Relaxed structures from a DFT study of CH3N(C)CHCN(CH2)CH3 adsorbed on Co(0001)

They can include metastable forms and reference structures, such as a clean host or a free molecule. Learned potentials proposed many of the starting structures, and made any amorphous part.

A slab (C6Co64H9N2, net moment 101.8 μB), relaxed in rev-vdW-DF2 with the first 32 atoms held:
81
Lattice="9.913 0 0 -4.9565 8.5849 0 0 0 25" pbc="T T F"
Co 0 1.431 6
Co 2.478 1.431 6
Co 4.957 1.431 6
Co 7.435 1.431 6
Co -1.239 3.577 6
Co 1.239 3.577 6
Co 3.717 3.577 6
Co 6.196 3.577 6
Co -2.478 5.723 6
Co 0 5.723 6
Co 2.478 5.723 6
Co 4.957 5.723 6
Co -3.717 7.87 6
Co -1.239 7.87 6
Co 1.239 7.87 6
Co 3.717 7.87 6
Co 1.239 0.715 8.001
Co 3.717 0.715 8.001
Co 6.196 0.715 8.001
Co 8.674 0.715 8.001
Co 0 2.862 8.001
Co 2.478 2.862 8.001
Co 4.957 2.862 8.001
Co 7.435 2.862 8.001
Co -1.239 5.008 8.001
Co 1.239 5.008 8.001
Co 3.717 5.008 8.001
Co 6.196 5.008 8.001
Co -2.478 7.154 8.001
Co 0 7.154 8.001
Co 2.478 7.154 8.001
Co 4.957 7.154 8.001
Co 0.011 1.422 10.015
Co 2.48 1.431 10.032
Co 4.96 1.428 10.04
Co 7.431 1.421 10.028
Co -1.237 3.578 10.032
Co 1.241 3.584 10.034
Co 3.719 3.573 10.033
Co 6.197 3.574 10.028
Co -2.472 5.714 10.036
Co 4.954 5.72 10.028
Co -3.718 7.871 10.028
Co -1.229 7.863 10.027
Co 3.713 7.854 10.029
Co 0.005 5.727 10.059
Co 2.475 5.727 10.059
Co 1.25 7.858 10.062
Co -0.001 2.821 11.939
Co -2.502 7.161 11.946
Co 1.258 0.72 11.975
Co 3.701 0.732 11.963
Co 6.182 0.746 11.986
Co 8.69 0.76 11.969
Co 2.479 2.861 11.97
Co 4.963 2.868 11.977
Co 7.433 2.856 11.96
Co -1.234 4.986 12.014
Co 1.22 4.965 12.039
Co 3.713 4.985 11.969
Co 6.196 5.008 11.965
Co 5.008 7.131 12.021
Co -0.042 7.216 12.033
Co 2.448 7.128 12.16
C 3.808 7.901 13.198
C 0.036 5.34 13.709
C 1.549 7.202 13.843
H -1.004 5.034 13.998
N 0.198 6.772 13.992
H 0.731 4.721 14.313
N 3.561 8.091 14.53
H 0.511 0.216 14.941
H -1.657 7.046 14.927
C 2.276 7.728 14.885
C -0.605 7.316 15.095
H -0.511 8.41 15.098
C 9.455 0.132 15.449
H 9.11 1.14 15.731
H 1.966 7.863 15.923
H -0.269 6.899 16.062
H 4.608 8.1 16.354

A slab (C6Co64H9N2, net moment 101.2 μB), relaxed in rev-vdW-DF2 with the first 32 atoms held:
81
Lattice="9.913 0 0 -4.9565 8.5849 0 0 0 25" pbc="T T F"
Co 0 1.431 6
Co 2.478 1.431 6
Co 4.957 1.431 6
Co 7.435 1.431 6
Co -1.239 3.577 6
Co 1.239 3.577 6
Co 3.717 3.577 6
Co 6.196 3.577 6
Co -2.478 5.723 6
Co 0 5.723 6
Co 2.478 5.723 6
Co 4.957 5.723 6
Co -3.717 7.87 6
Co -1.239 7.87 6
Co 1.239 7.87 6
Co 3.717 7.87 6
Co 1.239 0.715 8.001
Co 3.717 0.715 8.001
Co 6.196 0.715 8.001
Co 8.674 0.715 8.001
Co 0 2.862 8.001
Co 2.478 2.862 8.001
Co 4.957 2.862 8.001
Co 7.435 2.862 8.001
Co -1.239 5.008 8.001
Co 1.239 5.008 8.001
Co 3.717 5.008 8.001
Co 6.196 5.008 8.001
Co -2.478 7.154 8.001
Co 0 7.154 8.001
Co 2.478 7.154 8.001
Co 4.957 7.154 8.001
Co 0.002 1.415 10.011
Co 2.482 1.441 10.037
Co 4.965 1.433 10.035
Co 7.436 1.422 10.003
Co 1.246 3.575 10.025
Co -2.472 5.71 10.043
Co -0.005 5.714 10.036
Co 2.5 5.712 10.03
Co 4.969 5.712 10.049
Co -3.711 7.861 10.018
Co -1.232 7.872 10.026
Co 1.243 7.86 10.031
Co 3.718 7.859 10.022
Co -1.248 3.577 10.053
Co 3.715 3.568 10.063
Co 6.202 3.569 10.062
Co 8.658 0.692 11.944
Co -2.462 7.187 11.949
Co 1.251 0.684 11.955
Co 3.712 0.736 11.965
Co 6.201 0.716 11.961
Co -0.032 2.787 11.953
Co 7.438 2.812 12.016
Co 4.935 2.855 12.021
Co 3.736 5.031 12.005
Co 1.252 5.082 12.001
Co 6.193 5.051 12.039
Co 0.002 7.172 11.97
Co 2.479 7.156 11.972
Co 4.955 7.191 11.955
Co 2.465 2.839 12.082
Co -1.204 5.046 12.059
C 1.171 3.659 13.159
C -2.289 3.975 13.546
C 5.175 4.098 13.673
H 5.128 2.991 13.92
N 0.069 3.367 13.956
C -0.99 4.383 13.995
N 6.471 4.649 14.025
H 4.381 4.617 14.232
H -0.832 5.124 14.79
H -2.591 6.394 14.849
H 0.952 1.707 14.873
H -0.823 1.864 15.117
C 0.13 2.409 15.065
C 6.537 5.661 15.084
H 5.578 6.192 15.124
H 0.307 2.947 16.012
H 6.742 5.184 16.057

A slab (C6Co64H9N2, net moment 101.9 μB), relaxed in rev-vdW-DF2 with the first 32 atoms held:
81
Lattice="9.913 0 0 -4.9565 8.5849 0 0 0 25" pbc="T T F"
Co 0 1.431 6
Co 2.478 1.431 6
Co 4.957 1.431 6
Co 7.435 1.431 6
Co -1.239 3.577 6
Co 1.239 3.577 6
Co 3.717 3.577 6
Co 6.196 3.577 6
Co -2.478 5.723 6
Co 0 5.723 6
Co 2.478 5.723 6
Co 4.957 5.723 6
Co -3.717 7.87 6
Co -1.239 7.87 6
Co 1.239 7.87 6
Co 3.717 7.87 6
Co 1.239 0.715 8.001
Co 3.717 0.715 8.001
Co 6.196 0.715 8.001
Co 8.674 0.715 8.001
Co 0 2.862 8.001
Co 2.478 2.862 8.001
Co 4.957 2.862 8.001
Co 7.435 2.862 8.001
Co -1.239 5.008 8.001
Co 1.239 5.008 8.001
Co 3.717 5.008 8.001
Co 6.196 5.008 8.001
Co -2.478 7.154 8.001
Co 0 7.154 8.001
Co 2.478 7.154 8.001
Co 4.957 7.154 8.001
Co 0.002 1.422 10.033
Co 2.477 1.426 10.02
Co 4.967 1.423 10.005
Co 7.439 1.428 10.035
Co -1.237 3.579 10.03
Co 1.238 3.572 10.02
Co 3.714 3.583 10.028
Co 2.48 5.728 10.011
Co 4.967 5.713 10.047
Co -3.713 7.859 10.03
Co 1.239 7.861 10.042
Co 3.722 7.865 10.035
Co 6.204 3.589 10.053
Co -2.483 5.718 10.062
Co -0.006 5.72 10.052
Co -1.238 7.857 10.051
Co 3.722 0.757 11.944
Co 1.278 4.994 11.944
Co 1.246 0.712 11.966
Co 6.197 0.725 11.963
Co 8.681 0.707 11.975
Co 0.023 2.84 11.955
Co 4.931 2.835 11.975
Co 7.449 2.833 11.979
Co 2.464 2.853 11.971
Co -1.189 4.963 12.021
Co 3.696 5.013 12.032
Co 2.49 7.146 11.967
Co -2.435 7.193 12.035
Co -0.003 7.175 12.024
Co 4.974 7.159 11.968
Co 6.212 4.999 12.196
C 4.85 4.25 13.259
C -1.271 6.772 13.715
C -2.785 4.909 13.863
N -1.432 5.338 13.992
H -0.248 7.089 14.038
H -1.999 7.382 14.29
N 5.118 4.044 14.579
C 6.413 4.39 14.918
H 0.439 5.057 14.894
H 3.209 3.358 15.02
H -0.704 3.692 15.072
C -0.611 4.786 15.077
C 4.194 3.398 15.5
H 4.525 2.371 15.725
H 6.737 4.247 15.95
H -0.931 5.194 16.053
H 4.128 3.976 16.434

A slab (C6Co64H9N2, net moment 101.1 μB), relaxed in rev-vdW-DF2 with the first 32 atoms held:
81
Lattice="9.913 0 0 -4.9565 8.5849 0 0 0 25" pbc="T T F"
Co 0 1.431 6
Co 2.478 1.431 6
Co 4.957 1.431 6
Co 7.435 1.431 6
Co -1.239 3.577 6
Co 1.239 3.577 6
Co 3.717 3.577 6
Co 6.196 3.577 6
Co -2.478 5.723 6
Co 0 5.723 6
Co 2.478 5.723 6
Co 4.957 5.723 6
Co -3.717 7.87 6
Co -1.239 7.87 6
Co 1.239 7.87 6
Co 3.717 7.87 6
Co 1.239 0.715 8.001
Co 3.717 0.715 8.001
Co 6.196 0.715 8.001
Co 8.674 0.715 8.001
Co 0 2.862 8.001
Co 2.478 2.862 8.001
Co 4.957 2.862 8.001
Co 7.435 2.862 8.001
Co -1.239 5.008 8.001
Co 1.239 5.008 8.001
Co 3.717 5.008 8.001
Co 6.196 5.008 8.001
Co -2.478 7.154 8.001
Co 0 7.154 8.001
Co 2.478 7.154 8.001
Co 4.957 7.154 8.001
Co 0 1.425 10.012
Co 2.482 1.427 10.005
Co 4.957 1.421 10.03
Co 7.427 1.429 10.028
Co -1.241 3.57 10.015
Co 1.246 3.579 10.041
Co 3.717 3.566 10.028
Co 6.189 3.581 10.034
Co -2.482 5.725 10.044
Co 0.005 5.73 10.008
Co 4.959 5.713 10.031
Co -3.716 7.863 10.032
Co -1.249 7.869 10.043
Co 1.252 7.857 10.046
Co 3.706 7.854 10.044
Co 2.497 5.729 10.065
Co 1.247 0.755 11.932
Co 8.663 0.756 11.945
Co -1.225 4.99 11.931
Co 3.716 0.723 11.968
Co 6.199 0.712 11.979
Co -0.021 2.845 11.961
Co 4.98 2.843 11.965
Co 7.434 2.866 11.961
Co 1.172 5.038 11.988
Co 6.244 5.009 12.021
Co -2.479 7.144 12.029
Co -0.032 7.179 11.954
Co 4.96 7.218 11.98
Co 2.466 2.814 12.052
Co 3.771 4.949 12.122
Co 2.442 7.193 12.12
C 2.444 4.214 13.199
C 3.789 6.249 13.508
C 6.216 6.318 13.673
N 1.766 5.134 13.993
H 6.245 5.248 14.02
N 4.927 6.921 13.988
C 2.471 6.403 14.062
H -2.894 6.873 14.194
H 8.929 -0.001 14.846
H 0.397 3.793 14.816
H 2.209 7.019 14.929
C 4.841 7.937 15.036
H -4.167 8.559 14.997
C 0.841 4.764 15.066
H 0.046 5.52 15.135
H 1.384 4.701 16.025
H 4.755 7.461 16.028
